Relaxed structures: Im-3m Na(110) on P63/mmc TiSe(10-10)

11 cells of Na(110) on 6 of TiSe(10-10), with [1-12] along [1-210]; the film is strained by +1.7% and +0.0% in the plane and −0.4% along its normal. The learned potential PET-MAD placed the film on the substrate, for up to three pairs of terminations. DFT then relaxed up to 6 Å on each side of the interface, with the rest of the substrate held and the rest of the film rigid, and the same atoms of each slab alone.

The interface (Na44Se48Ti48), relaxed in r2SCAN+rVV10:
140
Lattice="-10.2441 0 0 -3.4147 -13.5063 0 0 0 35.84" pbc="T T F"
Se -10.245 -11.819 7.007
Se -6.831 -11.819 7.007
Se -3.416 -11.819 7.007
Se -10.245 -5.066 7.007
Se -6.831 -5.066 7.007
Se -3.416 -5.066 7.007
Ti -11.954 -13.311 8.288
Ti -8.539 -13.311 8.288
Ti -5.125 -13.311 8.288
Ti -11.953 -10.328 8.287
Ti -8.538 -10.328 8.287
Ti -5.123 -10.328 8.287
Ti -8.539 -6.558 8.288
Ti -5.125 -6.558 8.288
Ti -1.71 -6.558 8.288
Ti -8.538 -3.575 8.287
Ti -5.123 -3.575 8.287
Ti -1.708 -3.575 8.287
Se -10.245 -8.441 8.872
Se -6.83 -8.441 8.872
Se -3.416 -8.441 8.872
Se -10.245 -1.688 8.872
Se -6.83 -1.688 8.872
Se -3.416 -1.688 8.872
Se -11.956 -11.816 10.198
Se -8.541 -11.816 10.198
Se -5.126 -11.816 10.198
Se -8.541 -5.063 10.198
Se -5.126 -5.063 10.198
Se -1.712 -5.063 10.198
Ti -10.247 -10.089 10.994
Ti -6.833 -10.089 10.994
Ti -3.418 -10.089 10.994
Ti -10.247 -6.796 10.991
Ti -6.833 -6.796 10.991
Ti -3.418 -6.796 10.991
Ti -10.247 -3.335 10.994
Ti -6.833 -3.335 10.994
Ti -3.418 -3.335 10.994
Ti -10.247 -0.042 10.991
Ti -6.833 -0.042 10.991
Ti -3.418 -0.042 10.991
Se -11.953 -8.439 12
Se -8.539 -8.439 12
Se -5.124 -8.439 12
Se -8.539 -1.686 12
Se -5.124 -1.686 12
Se -1.709 -1.686 12
Se -10.253 -11.787 13.05
Se -3.405 -5.094 13.046
Se -6.829 -11.824 13.057
Se -3.405 -11.844 13.052
Se -10.246 -5.056 13.052
Se -6.838 -5.045 13.052
Ti -5.079 -10.148 14.035
Ti -8.547 -6.739 14.035
Ti -11.892 -13.495 14.088
Ti -8.602 -13.48 14.063
Ti -12.01 -10.159 14.142
Ti -5.169 -6.703 14.137
Ti -5.058 -3.413 14.074
Ti -1.735 -3.387 14.056
Ti -5.115 -13.443 14.211
Ti -8.52 -10.182 14.179
Ti -11.9 -6.705 14.176
Ti -8.568 -3.439 14.217
Se -10.238 -8.464 14.944
Se -6.827 -8.452 14.887
Se -3.425 -8.396 14.918
Se -6.817 -1.741 14.908
Se -3.422 -1.657 14.889
Se -10.245 -1.677 14.951
Se -11.933 -11.857 16.129
Se -8.522 -11.879 16.134
Se -5.114 -11.716 16.136
Se -8.53 -5.176 16.142
Se -5.113 -5.03 16.125
Se -1.693 -4.992 16.129
Ti -3.283 -10.03 16.719
Ti -6.664 -6.863 16.738
Ti -3.451 -3.267 16.704
Ti -6.811 -0.117 16.711
Ti -6.981 -10.028 16.772
Ti -10.409 -6.851 16.793
Ti -10.049 -3.286 16.828
Ti -6.96 -3.303 16.848
Ti -3.244 -0.087 16.799
Ti -10.174 -10.051 16.87
Ti -3.37 -6.823 16.856
Ti -0.14 -0.077 16.856
Se -11.96 -8.482 18.077
Se -5.112 -8.526 18.058
Se -8.513 -8.326 18.051
Se -1.718 -1.812 18.064
Se -5.107 -1.688 18.052
Se -8.514 -1.567 18.067
Na -10.432 -12.527 19.893
Na -3.626 -11.142 19.872
Na -10.362 -5.091 19.895
Na -3.521 -3.799 19.948
Na -6.925 -6.379 19.985
Na -6.959 -10.016 20.087
Na -3.471 -0.157 20.108
Na -3.442 -7.425 20.243
Na -6.895 -2.746 20.225
Na -10.255 -8.857 20.345
Na -10.278 -1.312 20.347
Na -5.134 -12.454 23.02
Na -8.611 -11.293 23.005
Na -5.155 -5.114 22.993
Na -8.63 -3.93 23.047
Na -12.067 -10.08 23.07
Na -5.186 -8.808 23.098
Na -8.526 -7.55 23.126
Na -1.685 -6.316 23.073
Na -1.799 -2.695 23.095
Na -5.147 -1.431 23.109
Na -8.51 -0.175 23.122
Na -10.283 -12.488 25.94
Na -3.453 -11.26 25.94
Na -6.868 -10.033 25.94
Na -10.283 -8.805 25.94
Na -3.453 -7.577 25.94
Na -6.868 -6.349 25.94
Na -10.283 -5.121 25.94
Na -3.453 -3.893 25.94
Na -6.868 -2.665 25.94
Na -10.283 -1.438 25.94
Na -3.453 -0.21 25.94
Na -5.161 -12.484 28.883
Na -8.575 -11.256 28.883
Na -11.99 -10.028 28.883
Na -5.161 -8.801 28.883
Na -8.575 -7.573 28.883
Na -1.746 -6.345 28.883
Na -5.161 -5.117 28.883
Na -8.575 -3.889 28.883
Na -1.746 -2.661 28.883
Na -5.161 -1.433 28.883
Na -8.575 -0.206 28.883

The strained slab of Im-3m Na(110) alone (Na44), relaxed in r2SCAN+rVV10:
44
Lattice="-10.2441 0 0 -3.4147 -13.5063 0 0 0 22.4" pbc="T T F"
Na -6.871 -10.012 6.818
Na -6.852 -6.337 6.85
Na -3.448 -3.873 6.849
Na -3.446 -0.189 6.812
Na -10.28 -12.466 6.864
Na -3.455 -11.241 6.856
Na -10.273 -8.78 6.887
Na -3.439 -7.561 6.873
Na -10.272 -5.104 6.875
Na -6.862 -2.643 6.87
Na -10.275 -1.415 6.893
Na -5.147 -12.483 9.703
Na -8.581 -11.237 9.703
Na -12.015 -10.03 9.709
Na -5.174 -8.803 9.713
Na -8.54 -7.543 9.713
Na -1.717 -6.33 9.716
Na -5.153 -5.108 9.707
Na -8.589 -3.882 9.715
Na -1.766 -2.671 9.713
Na -5.134 -1.409 9.715
Na -8.54 -0.185 9.726
Na -10.272 -12.473 12.645
Na -3.442 -11.245 12.645
Na -6.857 -10.018 12.645
Na -10.272 -8.79 12.645
Na -3.442 -7.562 12.645
Na -6.857 -6.334 12.645
Na -10.272 -5.106 12.645
Na -3.442 -3.878 12.645
Na -6.857 -2.65 12.645
Na -10.272 -1.423 12.645
Na -3.442 -0.195 12.645
Na -5.149 -12.469 15.588
Na -8.564 -11.241 15.588
Na -11.979 -10.013 15.588
Na -5.149 -8.786 15.588
Na -8.564 -7.558 15.588
Na -1.735 -6.33 15.588
Na -5.149 -5.102 15.588
Na -8.564 -3.874 15.588
Na -1.735 -2.646 15.588
Na -5.149 -1.419 15.588
Na -8.564 -0.191 15.588
